Relaxed structures: FrSrF3

In FrSrF3, a fraction x of the Sr atoms was replaced by Ba. Every composition used one cell of 10 atoms with 2 of these sites, and the atoms and the lattice relaxed.

FrSrF3 (Pm-3m), relaxed in OFR2 (VASP):
{"group": "Pm-3m", "cell": {"a": 4.755}, "sites": [["F", "3c", 0, 0.5, 0.5], ["Fr", "1a", 0, 0, 0], ["Sr", "1b", 0.5, 0.5, 0.5]]}

Fr2BaSrF6 (Fm-3m), relaxed in PBEsol (our DFT code):
{"group": "Fm-3m", "cell": {"a": 9.783}, "sites": [["Ba", "4a", 0, 0, 0], ["F", "24e", 0, 0, 0.2574], ["Fr", "8c", 0.25, 0.25, 0.25], ["Sr", "4b", 0, 0, 0.5]]}

Fr2BaSrF6 (Fm-3m), relaxed in OFR2 (VASP):
{"group": "Fm-3m", "cell": {"a": 9.755}, "sites": [["Ba", "4a", 0, 0, 0], ["F", "24e", 0, 0, 0.2571], ["Fr", "8c", 0.25, 0.25, 0.25], ["Sr", "4b", 0, 0, 0.5]]}

FrBaF3 (Pm-3m), relaxed in r2SCAN (our DFT code):
{"group": "Pm-3m", "cell": {"a": 5.073}, "sites": [["Ba", "1b", 0.5, 0.5, 0.5], ["F", "3c", 0, 0.5, 0.5], ["Fr", "1a", 0, 0, 0]]}

FrBaF3 (Pm-3m), relaxed in PBEsol (our DFT code):
{"group": "Pm-3m", "cell": {"a": 5.033}, "sites": [["Ba", "1b", 0.5, 0.5, 0.5], ["F", "3c", 0, 0.5, 0.5], ["Fr", "1a", 0, 0, 0]]}

FrBaF3 (Pm-3m), relaxed in OFR2 (VASP):
{"group": "Pm-3m", "cell": {"a": 5.012}, "sites": [["Ba", "1b", 0.5, 0.5, 0.5], ["F", "3c", 0, 0.5, 0.5], ["Fr", "1a", 0, 0, 0]]}
